Relaxed crystal structures

Ba2SiH6 (P3m1), relaxed in r2SCAN:
{"group": "P3m1", "cell": {"a": 4.501, "c": 8.334}, "sites": [["Ba", "1b", "1/3", "2/3", 0.192], ["Ba", "1c", "2/3", "1/3", 0.8343], ["Si", "1a", 0, 0, 0.5021], ["H", "3d", 0.1657, -0.1657, 0.5987], ["H", "1a", 0, 0, 0.0068], ["H", "1b", "1/3", "2/3", 0.8787], ["H", "1c", "2/3", "1/3", 0.1567]]}

Ba2SnH6 (R-3m), relaxed in r2SCAN:
{"group": "R-3m", "cell": {"a": 5.546, "c": 17.317}, "sites": [["Ba", "6c", 0, 0, 0.2365], ["Sn", "3a", 0, 0, 0], ["H", "18h", 0.1461, 0.8539, 0.0933]]}

K2TiH6 (Fm-3m), relaxed in r2SCAN:
{"group": "Fm-3m", "cell": {"a": 8.457}, "sites": [["K", "8c", 0.25, 0.25, 0.25], ["Ti", "4a", 0, 0, 0], ["H", "24e", 0.2146, 0, 0]]}

K2TiH6 (R32), relaxed in r2SCAN:
{"group": "R32", "cell": {"a": 6.2, "c": 15.329}, "sites": [["K", "6c", 0, 0, 0.234], ["Ti", "3a", 0, 0, 0], ["H", "18f", 0.2106, -0.0261, 0.0731]]}

FeZn2H6 (Fm-3m), relaxed in r2SCAN:
{"group": "Fm-3m", "cell": {"a": 6.208}, "sites": [["Zn", "8c", 0.25, 0.25, 0.25], ["Fe", "4a", 0, 0, 0], ["H", "24e", 0.2463, 0, 0]]}

Sr2NiH6 (I4/mmm), relaxed in r2SCAN:
{"group": "I4/mmm", "cell": {"a": 5.27, "c": 7.36}, "sites": [["Sr", "4d", 0, 0.5, 0.25], ["Ni", "2a", 0, 0, 0], ["H", "4e", 0, 0, 0.226], ["H", "8h", 0.2237, 0.2237, 0]]}

Ba2NiH6 (Fm-3m), relaxed in LDA:
{"group": "Fm-3m", "cell": {"a": 7.681}, "sites": [["Ba", "8c", 0.25, 0.25, 0.25], ["Ni", "4a", 0, 0, 0], ["H", "24e", 0.2079, 0, 0]]}

La2NiH6 (Fm-3m), relaxed in r2SCAN:
{"group": "Fm-3m", "cell": {"a": 7.349}, "sites": [["La", "8c", 0.25, 0.25, 0.25], ["Ni", "4a", 0, 0, 0], ["H", "24e", 0.2274, 0, 0]]}

Ba2ZnH6 (Fm-3m), relaxed in LDA:
{"group": "Fm-3m", "cell": {"a": 7.708}, "sites": [["Ba", "8c", 0.25, 0.25, 0.25], ["Zn", "4a", 0, 0, 0], ["H", "24e", 0.2325, 0, 0]]}

Ca2ZnH6 (Fm-3m), relaxed in LDA:
{"group": "Fm-3m", "cell": {"a": 6.917}, "sites": [["Ca", "8c", 0.25, 0.25, 0.25], ["Zn", "4a", 0, 0, 0], ["H", "24e", 0.2554, 0, 0]]}

Ba2CdH6 (Fm-3m), relaxed in LDA:
{"group": "Fm-3m", "cell": {"a": 7.931}, "sites": [["Ba", "8c", 0.25, 0.25, 0.25], ["Cd", "4a", 0, 0, 0], ["H", "24e", 0.2476, 0, 0]]}

Ca2ZnH6 (Fm-3m), relaxed in r2SCAN:
{"group": "Fm-3m", "cell": {"a": 7.109}, "sites": [["Ca", "8c", 0.25, 0.25, 0.25], ["Zn", "4a", 0, 0, 0], ["H", "24e", 0.25, 0, 0]]}
